Relaxed structures: amorphous Ca59Zr20Ti16P5

A learned potential made each cell by melting and quenching, and DFT then relaxed it at 0 K.

A cell of the glass, with its volume free (Ca58P4Ti16Zr20), relaxed in r2SCAN:
98
Lattice="14.8176 0 0 0 14.8176 0 0 0 14.8176" pbc="T T T"
Ca 12.114 6.198 0.035
Zr 7.36 2.683 0.08
Ca 3.048 11.276 0.29
Ca 10.674 2.504 0.498
Ti 7.072 7.5 0.511
Ca 14.404 2.925 0.607
Ca 12.668 10.561 0.789
Ca 5.796 14.47 0.807
Ca 9.586 13.624 0.942
P 5.113 9.067 1.046
P 9.412 6.826 1.288
Ca 2.379 5.137 1.62
Ca 8.205 10.357 1.645
Ti 7.724 4.972 1.818
Ca 0.008 13.656 2.006
Ti 5.598 3.336 2.222
Zr 5.169 6.395 2.446
Ca 2.814 1.407 2.54
Zr 2.88 8.674 2.518
Ca 14.444 7.044 3.046
Ca 8.551 1.371 3.193
Ca 10.616 4.824 3.169
Ca 10.89 8.407 3.257
Ti 7.858 7.219 3.366
Zr 5.836 9.237 3.537
Ca 12.472 1.2 3.834
Ca 11.182 12.266 3.792
Ca 3.807 12.122 3.928
Ca 0.211 10.592 4.004
Ti 2.889 6.567 4.443
Zr 7.041 4.177 4.511
Zr 4.108 4.29 4.534
Ca 7.447 12.327 4.706
Ca 0.666 3.855 4.917
Ca 5.602 1.056 5.139
Ti 5.916 6.848 5.414
Zr 3.668 8.94 5.493
Zr 8.072 9.011 5.5
Ca 1.574 0.044 5.589
Ti 8.657 6.184 5.818
Ca 12.311 5.994 6.12
Ca 9.749 3.088 6.485
Ca 13.463 13.095 6.544
Ca 0.588 8.074 6.633
Ca 11.56 9.736 6.617
Ti 5.737 10.22 6.797
Ca 9.716 14.008 6.954
Ca 2.238 11.508 7.231
Zr 6.855 4.581 7.272
Ca 13.366 1.799 7.564
Ca 3.418 2.512 7.553
Ca 3.462 6.041 7.581
Zr 8.411 10.188 8.01
Ca 5.191 13.303 8.062
Zr 9.543 7.359 8.431
Zr 6.505 7.599 8.382
Ti 3.843 9.059 8.398
Ca 0.172 4.748 8.878
Zr 11.33 4.92 9.124
Zr 12.623 7.491 9.256
Ca 14.085 10.607 9.252
Ca 6.945 1.688 9.446
Ca 1.235 14.318 9.648
Ca 10.462 1.658 9.691
Zr 5.592 4.868 9.756
Zr 5.871 10.245 9.788
Ti 8.449 4.843 9.861
Ti 10.845 9.589 9.977
Ca 12.112 13.421 10.122
Ca 8.268 12.586 10.165
Ca 1.067 7.923 10.554
Ti 8.371 9.052 10.573
Zr 4.493 7.628 10.766
Ca 3.751 2.292 11.002
Ti 10.405 6.883 11.081
Ca 2.887 10.87 11.126
Ca 13.999 2.3 11.502
Zr 13.1 5.808 11.593
Zr 7.165 6.641 11.929
Zr 12.7 8.733 11.93
Ca 5.059 13.706 11.948
Ti 6.95 3.725 12.183
Ca 10.489 3.774 12.185
P 4.827 5.174 12.271
Ca 1.783 5.013 12.426
Ca 8.736 0.475 12.678
P 6.086 1.393 12.706
Ca 10.434 11.505 12.742
Ca 14.536 11.733 12.703
Ca 6.349 10.198 13.227
Ca 1.705 0.013 13.591
Ca 9.781 8.409 13.745
Ca 3.935 7.484 13.943
Ca 12.572 14.59 13.863
Ti 8.638 5.285 14.085
Ca 4.083 2.825 14.211
Ca 0.446 8.23 14.272
Ti 6.055 5.14 14.53

A cell of the glass, with its volume free (Ca60P6Ti16Zr20), relaxed in r2SCAN:
102
Lattice="14.9517 0 0 0 14.9517 0 0 0 14.9517" pbc="T T T"
Zr 9.635 7.721 0.001
Ti 12.24 3.335 0.414
Ti 9.556 2.423 0.572
Ti 8.714 5.183 0.59
Ca 9.419 13.971 0.559
Ca 14.251 7.961 0.836
Ca 3.471 8.405 1.143
Ca 3.962 12.125 1.26
Ca 3.902 1.15 1.489
P 11.57 1.231 1.657
Ca 2.036 4.589 1.703
Zr 11.312 5.895 1.653
Ca 7.457 10.39 1.829
Ca 11.29 9.786 1.925
Ca 0.543 10.885 1.92
Ca 12.781 13.535 1.973
P 7.704 1.608 2.121
Ca 5.876 4.385 2.192
Ti 13.755 5.014 2.268
Ca 14.533 1.879 2.391
Zr 8.882 7.097 2.921
Ca 6.704 13.951 2.949
Zr 8.972 3.923 3.127
Ti 11.805 3.171 3.381
Zr 9.724 0.792 3.452
Ca 1.487 14.067 3.803
Zr 13.099 7.4 4.011
Ca 5.614 7.296 4.138
Ca 1.516 7.098 4.173
Ca 9.923 12.351 4.321
Zr 14.19 4.573 4.8
Ca 3.014 10.635 4.756
Ca 13.633 11.198 4.784
Ca 6.652 1.932 4.929
Ca 3.074 3.255 4.933
Zr 10.961 5.593 4.899
Ca 12.516 0.107 5.364
Zr 8.009 4.82 5.603
Ca 6.746 10.791 5.653
Zr 10.103 2.627 5.805
Ca 10.702 8.98 5.843
Ca 4.524 13.943 6.013
Ti 12.471 3.577 6.554
Ca 0.313 1.788 6.743
Ca 0.175 9.002 7.029
Zr 12.744 6.481 7.088
Ca 8.539 14.388 7.144
Ca 7.99 7.518 7.305
Ca 4.016 7.971 7.343
Ca 0.889 13.115 7.53
Ca 5.341 4.717 7.66
Ti 10.105 4.789 7.686
Ca 1.066 5.267 7.678
Ca 11.844 12.194 7.919
Zr 7.989 2.786 8.158
Ca 3.966 1.425 8.578
Ca 4.125 11.294 8.714
Ca 11.473 1.234 8.871
Zr 13.064 4.28 9.275
Ca 7.889 10.594 9.346
Ti 10.596 6.359 9.527
Ti 8.059 5.281 9.603
Zr 14.102 7.21 9.679
P 8.616 7.845 10.032
P 8.733 1.171 10.08
Ca 11.312 9.292 10.179
Ca 0.579 2.015 10.319
Ca 14.803 10.638 10.3
Ca 6.46 14.303 10.26
Ca 3.228 4.554 10.511
Ca 2.397 8.136 10.626
Zr 10.038 3.642 10.792
Ca 5.954 7.392 10.863
Ca 13.824 14.011 10.875
Zr 6.825 2.957 11.03
Ca 10.026 13.419 11.091
Ca 2.6 13.405 11.206
Ti 14.84 5.165 11.445
Ti 12.312 5.909 11.517
Ti 9.245 6.676 12.105
Ti 12.829 3.344 12.196
Ti 14.244 7.842 12.321
Ca 5.158 10.546 12.516
Ca 4.061 1.466 12.587
Zr 8.728 1.153 12.698
P 4.17 7.901 13.093
Ti 8.299 4.07 13.163
Zr 11.71 8.003 13.211
Ca 8.991 10.412 13.162
P 10.638 2.768 13.293
Ca 1.708 10.223 13.461
Ca 5.012 4.878 13.618
Ca 12.834 11.303 13.594
Ti 10.819 5.163 13.697
Ca 1.872 6.415 13.655
Ca 12.245 0.473 13.8
Ca 0.705 2.656 13.803
Ca 6.267 13.744 13.863
Zr 13.734 5.315 14.097
Ca 0.973 13.952 14.531
Zr 6.791 2.145 14.668
Ca 6.514 7.629 14.75

A cell of the glass, with its volume free (Ca58P4Ti16Zr20), relaxed in r2SCAN:
98
Lattice="14.8204 0 0 0 14.8204 0 0 0 14.8204" pbc="T T T"
Zr 5.695 8.987 0.077
Zr 4.357 11.663 0.092
Zr 6.764 13.713 0.154
Zr 2.978 7.417 0.432
Ca 11.394 4.337 0.573
Ca 11.215 8.163 0.577
Zr 3.704 4.54 0.673
P 6.349 4.836 0.937
Zr 8.972 1.29 0.962
Zr 6.129 2.126 0.992
Zr 7.825 6.982 1.317
Zr 7.462 11.021 1.408
Zr 9.479 13.308 1.486
Ca 12.441 11.604 1.691
Ca 12.587 0.666 1.818
Zr 4.163 14.54 1.753
Ca 0.217 3.862 2.066
Ti 3.77 9.596 2.126
Ti 8.439 3.975 2.169
Ti 5.069 6.946 2.162
Ti 3.457 2.511 2.565
Ca 1.722 11.893 2.747
Ca 0.463 8.373 2.827
Ti 5.115 12.029 2.786
Ti 9.082 8.874 2.985
Zr 7.053 14.117 3.086
Ca 1.055 0.42 3.222
Ti 9.855 6.195 3.22
Zr 2.776 5.494 3.264
Zr 5.762 4.187 3.41
Ti 6.29 9.345 3.401
P 5.46 1.475 3.493
Ti 7.906 1.986 3.65
Ti 8.96 11.477 3.768
Ca 10.96 3.02 3.919
Ca 12.887 5.961 4.251
Ti 7.309 6.94 4.272
Ca 10.142 14.503 4.439
Zr 3.484 8.119 4.578
Ca 11.733 9.377 4.817
Ti 4.123 10.678 4.783
Ti 8.365 4.43 5.033
Ca 13.42 13.056 5.081
Ca 4.222 14.128 5.172
Zr 6.671 11.559 5.375
Ti 8.354 9.277 5.516
Ca 2.749 2.816 5.619
Ca 14.082 2.398 5.733
Zr 4.722 5.866 5.67
Ti 9.63 6.791 5.854
P 9.083 2.127 6.02
Ti 5.77 8.737 6.087
Ca 6.105 2.484 6.219
Ca 1.111 6.074 6.302
Ca 1.042 10.103 6.296
Ca 10.161 11.66 6.903
Ca 7.814 14.398 7.021
Zr 7.155 6.209 7.123
Ca 11.021 4.203 7.239
P 10.119 8.852 7.407
Ca 1.267 14.339 7.573
Ca 11.381 0.645 7.663
Ca 12.68 7.536 7.833
Ca 4.359 11.552 8.066
Ca 3.576 7.903 8.332
Ca 13.443 11.574 8.688
Ca 3.857 4.151 8.776
Zr 9.463 6.696 8.782
Ca 7.485 9.612 8.754
Ca 8.017 3.16 8.938
Ca 5.02 0.254 9.328
Ca 14.31 4.076 9.34
Ca 10.746 9.51 10.192
Ca 9.85 13.235 10.285
Ca 6.385 6.333 10.432
Ca 0.232 8.379 10.628
Ca 13.551 14.671 10.666
Ca 1.891 1.545 10.808
Ca 1.862 12.154 10.902
Ca 10.918 2.616 11.063
Ca 11.737 6.234 11.617
Ca 6.302 11.669 11.894
Ca 3.884 8.961 12.024
Ca 2.331 5.408 12.121
Ca 5.111 3.12 12.294
Ca 7.816 0.666 12.354
Ca 12.982 11.096 12.546
Ca 8.327 8.126 12.705
Ca 4.16 14.28 12.951
Ca 13.942 2.865 13.147
Ca 8.343 4.346 13.628
Ca 9.46 11.4 13.64
Ca 11.274 14.582 13.591
Zr 5.382 6.335 13.85
Ca 1.261 10.099 14.297
Ca 0.418 13.732 14.278
Ca 14.541 6.573 14.36
Ca 2.275 1.831 14.559

A cell of the glass, with its volume free (Ca60P6Ti16Zr20), relaxed in r2SCAN:
102
Lattice="14.957 0 0 0 14.957 0 0 0 14.957" pbc="T T T"
Ca 1.81 14.874 0.13
Ca 8.563 14.539 0.205
Ca 14.579 3.415 0.332
Ca 4.243 8.472 0.292
Ca 11.387 5.805 0.847
Ca 5.15 13.039 0.786
Ca 7.79 7.135 1.165
Ca 14.265 8.399 1.223
Ca 1.868 11.159 1.323
Ca 11.266 2.126 1.667
Ca 11.558 12.796 1.871
Ca 8.211 11.197 2.123
Ca 5.919 1.523 2.416
Ca 2.22 6.935 2.812
Ca 2.376 3.029 3.252
Ca 11.131 8.87 3.334
Ca 14.348 0.608 3.413
Ca 4.93 10.32 3.49
Ca 13.952 4.936 3.605
Ca 5.38 5.343 3.733
Ca 9.286 4.504 3.974
Ca 14.172 11.509 3.956
Ca 2.715 13.946 3.971
Ca 9.549 0.208 4.17
Ca 7.734 8.35 4.655
Ca 6.107 13.515 4.741
Ca 14.274 8.045 5.269
Ca 2.315 9.532 5.376
Ca 9.361 11.736 5.715
Ti 1.813 5.57 5.761
P 3.841 11.915 5.777
Ca 12.212 2.89 5.855
Zr 3.799 1.539 5.993
Ca 7.135 2.461 6.155
Ti 1.112 3.072 6.385
Ca 12.7 14.001 6.358
Ca 10.959 6.636 6.477
Zr 1.227 12.485 6.544
Zr 4.098 6.999 6.649
Zr 4.138 4.049 6.806
Zr 0.891 0.268 6.971
P 9.553 4.077 7.021
Zr 14.394 5.378 7.138
Ca 12.246 10.278 7.147
Ca 7.331 5.998 7.198
Ca 5.993 10.414 7.232
Zr 3.983 14.062 7.391
Ti 1.471 7.445 7.801
Ca 10.059 1.413 8.026
Zr 0.225 10.063 8.21
Zr 2.982 11.071 8.223
Ca 7.266 14.114 8.173
Ti 2.391 1.98 8.649
Zr 14.499 2.706 8.559
Ti 1.914 4.87 8.573
Zr 13.68 7.591 8.989
Zr 5.13 2.052 9.078
Ti 3.552 8.391 9.193
Zr 14.691 12.949 9.163
Ca 11.542 4.627 9.262
Zr 4.819 5.534 9.371
Ca 11.025 12.778 9.412
P 0.531 0.49 9.697
Ca 8.077 4.002 9.785
Zr 2.756 14.012 9.804
Ca 10.369 8.86 10.022
Ca 6.636 8.333 10.181
Ca 12.715 0.736 10.455
Zr 4.765 11.738 10.535
Zr 13.48 10.425 10.607
Zr 0.927 8.464 10.736
Ti 3.28 3.776 10.879
Ca 14.76 5.048 10.949
Ca 7.869 11.898 10.882
Ti 2.755 6.475 10.974
Ti 5.535 14.698 10.951
Zr 1.822 11.309 11.1
P 13.137 13.052 11.5
Ca 8.802 0.693 11.61
Ti 3.649 1.332 11.653
Ti 3.742 9.082 11.781
Ti 0.556 13.86 11.813
Zr 6.011 2.608 11.917
Ca 0.693 2.068 12.047
Ti 3.375 13.75 12.528
Ca 9.159 6.37 12.552
Ca 13.029 7.594 12.612
Ca 11.502 3.413 12.821
Ca 5.455 5.989 12.768
P 5.762 12.917 12.791
Ca 10.737 12.337 12.853
Ti 1.676 9.535 13.444
Ti 3.916 11.148 13.42
Ti 5.524 0.403 13.585
Ca 6.989 10.084 13.599
P 1.626 12.242 13.563
Ca 13.925 11.325 13.852
Ca 1.579 6.263 13.952
Ca 12.962 14.935 13.975
Ca 3.746 3.162 14.458
Ca 10.583 9.367 14.63
Ca 7.935 3.372 14.738

A cell of the glass, with its volume free (Ca58P4Ti16Zr20), relaxed in r2SCAN:
98
Lattice="14.782 0 0 0 14.782 0 0 0 14.782" pbc="T T T"
Zr 7.757 11.582 0.033
Ca 11.011 1.43 0.315
P 5.045 11.806 0.284
Ca 8.027 5.452 0.446
Ca 4.203 4.949 0.619
Ca 11.66 4.939 0.892
Ca 6.749 2.04 1.07
Ca 0.224 6.414 1.132
Ca 11.157 11.934 1.141
Zr 8.589 14.195 1.205
Ca 3.209 0.952 1.691
Ca 9.171 8.765 1.703
Ti 5.927 13.463 1.988
Ca 13.972 14.106 2.093
Ca 2.802 8.342 2.226
Ca 14.496 10.346 2.246
Ti 5.852 10.574 2.428
Ca 2.939 12.312 2.578
Zr 8.264 12.26 3.213
Ca 6.014 6.744 3.327
Ca 9.042 3.201 3.375
Ca 1.931 4.441 3.364
Ca 13.375 2.742 3.474
Ca 12.634 7.184 3.63
Ti 7.233 0.131 3.84
P 0.714 7.092 3.869
Ca 10.804 14.76 3.94
P 4.676 14.485 4.096
Ca 5.087 2.755 4.21
Zr 7.528 9.56 4.466
Ca 11.064 10.588 4.652
Zr 4.575 9.647 4.889
Ca 1.803 0.83 5.016
Zr 6.118 12.219 4.958
Ca 9.316 6.685 5.056
Ca 13.967 12.937 5.49
Ca 3.026 6.84 5.747
Ca 0.423 9.291 5.697
Ca 14.513 5.332 6.115
Ca 2.947 12.258 6.135
Ca 11.073 3.588 6.306
Ca 8.94 13.635 6.678
Ca 7.208 3.723 6.916
Ti 8.498 10.278 6.979
Ca 6.388 7.52 7.087
Ca 5.49 0.049 7.167
Ca 2.902 3.536 7.261
Ca 11.746 8.118 7.317
Ti 5.676 10.524 7.298
Zr 3.419 9.428 8.224
Ca 13.175 0.785 8.313
Ca 11.673 11.797 8.28
Ti 7.236 11.969 8.844
Ca 0.609 11.344 8.899
Ca 2.037 0.066 9.005
Ca 9.473 1.639 9.236
Ca 8.962 6.355 9.187
Ca 0.656 7.447 9.23
Ca 12.61 4.745 9.323
Zr 4.469 12.041 9.454
Ca 4.009 6.332 9.575
Zr 9.082 9.974 9.704
Ca 5.298 2.515 9.908
Zr 5.942 9.436 10.084
Ti 9.379 12.971 10.176
Zr 6.895 14.249 10.668
Ca 1.457 3.498 10.794
Ca 12.109 8.614 10.781
Ti 3.141 9.868 11.036
Zr 11.413 14.305 11.206
Zr 13.182 11.825 11.374
Ti 4.277 14.309 11.476
Ti 7.758 11.548 11.579
Ti 14.335 14.291 11.684
Zr 1.908 12.383 11.815
Ca 6.409 5.608 12.029
Zr 0.533 9.609 12.004
Ca 12.764 2.33 12.119
Ti 1.922 0.471 12.251
Ca 10.417 5.292 12.337
Zr 5.074 11.666 12.402
Ca 14.057 5.947 12.55
Zr 10.547 11.485 12.507
Ca 8.34 2.106 12.597
Ca 8.748 8.565 12.732
Ti 9.013 13.702 12.939
Ca 2.632 7.247 13.017
Ca 4.311 2.256 13.184
Ti 12.524 13.622 13.568
Zr 6.37 14.142 13.791
Ti 14.313 11.422 13.898
Ti 3.548 13.681 13.968
Ca 5.612 8.814 14.334
Zr 2.539 10.754 14.268
Zr 0.87 13.736 14.305
Ca 12.377 8.724 14.351
P 0.536 8.988 14.618
Ca 0.469 2.547 14.677

A cell of the glass, with its volume free (Ca60P6Ti16Zr20), relaxed in r2SCAN:
102
Lattice="14.9807 0 0 0 14.9807 0 0 0 14.9807" pbc="T T T"
Zr 4.921 6.795 0.237
Ti 12.429 9.426 0.556
Ti 3.198 9.805 0.635
Ca 1.27 0.555 0.818
Ca 0.347 4.477 0.753
Ca 11.648 4.024 0.858
P 7.862 10.415 0.876
Zr 11.586 12.504 0.855
Ti 0.435 9.447 1.025
Ca 7.194 3.72 1.108
P 2.97 5.333 1.362
Ti 10.801 7.409 1.377
Ti 5.545 11.154 1.481
Ti 13.799 7.215 1.572
Zr 7.721 7.783 1.662
Zr 7.984 12.821 1.871
Ti 10.066 10.027 1.97
Ti 1.191 12.256 2.075
Zr 13.807 13.931 2.299
Ca 3.751 2.736 2.373
Zr 2.451 7.568 2.657
Zr 13.565 11.127 2.732
Ca 4.45 13.836 2.703
Zr 5.048 8.719 2.916
Ca 10.536 0.054 3.057
Zr 5.179 5.711 3.065
Ca 13.664 2.19 3.188
Ti 12.153 8.645 3.346
Ca 9.34 5.253 3.424
Ti 7.556 10.177 3.464
Zr 2.732 10.631 3.466
Ca 7.112 1.256 3.837
Zr 0.05 8.663 3.881
P 5.299 11.311 3.924
Ca 1.585 5.021 4.206
Ti 9.598 8.519 4.229
Ca 1.42 0.005 4.42
Ca 12.932 5.734 4.427
Ti 7.03 7.618 4.651
Ca 10.756 11.537 4.717
Ca 7.458 12.726 5.328
Zr 4.382 6.951 5.532
Zr 2.371 8.821 5.633
Ca 0.255 11.707 5.578
Ti 5.47 9.694 5.741
Ca 6.7 4.355 5.813
P 8.018 9.673 5.9
Ca 12.854 14.424 5.863
Ca 10.481 2.547 6.06
Ca 3.327 2.62 6.4
Ca 3.734 12.467 6.352
Ca 14.401 2.796 6.607
Ca 13.061 8.984 6.577
Ca 10.161 6.526 6.772
Ca 0.79 6.551 7.485
Ca 6.088 0.493 7.559
Ca 7.114 7.74 7.98
Ca 9.886 10.108 8.165
Ca 9.669 14.294 8.177
Ca 1.026 14.766 8.322
Ca 3.864 8.962 8.543
Ca 4.438 5.323 8.743
Ca 6.518 11.64 8.656
Ca 12.745 12.217 8.871
Ca 12.244 4.659 9.025
Ca 8.231 3.462 9.123
Ca 0.994 10.525 9.411
Ca 1.149 3.601 9.643
Ca 12.874 1.115 9.953
Ca 13.326 7.911 10.352
Ca 3.693 13.679 10.436
Ca 4.545 2.216 10.463
Ca 9.55 6.824 11.1
Ca 7.336 14.654 11.283
Ca 2.024 7.007 11.455
Ca 5.712 7.49 11.617
Ca 8.31 10.677 11.599
Ca 14.911 13.072 11.794
Ca 4.463 10.686 11.907
Ca 10.852 13.634 12.004
Ca 1.357 1.256 12.321
Ca 10.334 3.009 12.301
Ca 13.898 4.436 12.471
Ca 6.797 4.268 12.608
Ca 12.245 10.393 12.567
Zr 1.387 9.817 13.231
P 3.729 8.447 13.524
Ca 3.219 4.171 13.687
Zr 11.846 6.945 13.763
Zr 14.394 7.726 13.754
P 7.263 7.232 13.937
Zr 9.402 8.853 14.247
Zr 6.782 12.258 14.157
Ca 5.159 0.752 14.252
Ca 3.003 12.749 14.305
Ca 12.919 0.626 14.371
Ti 6.062 9.346 14.428
Zr 9.268 5.77 14.465
Ti 9.498 11.823 14.566
Ca 8.963 0.316 14.767
Ti 1.899 7.348 14.829
Zr 14.389 12.008 14.962
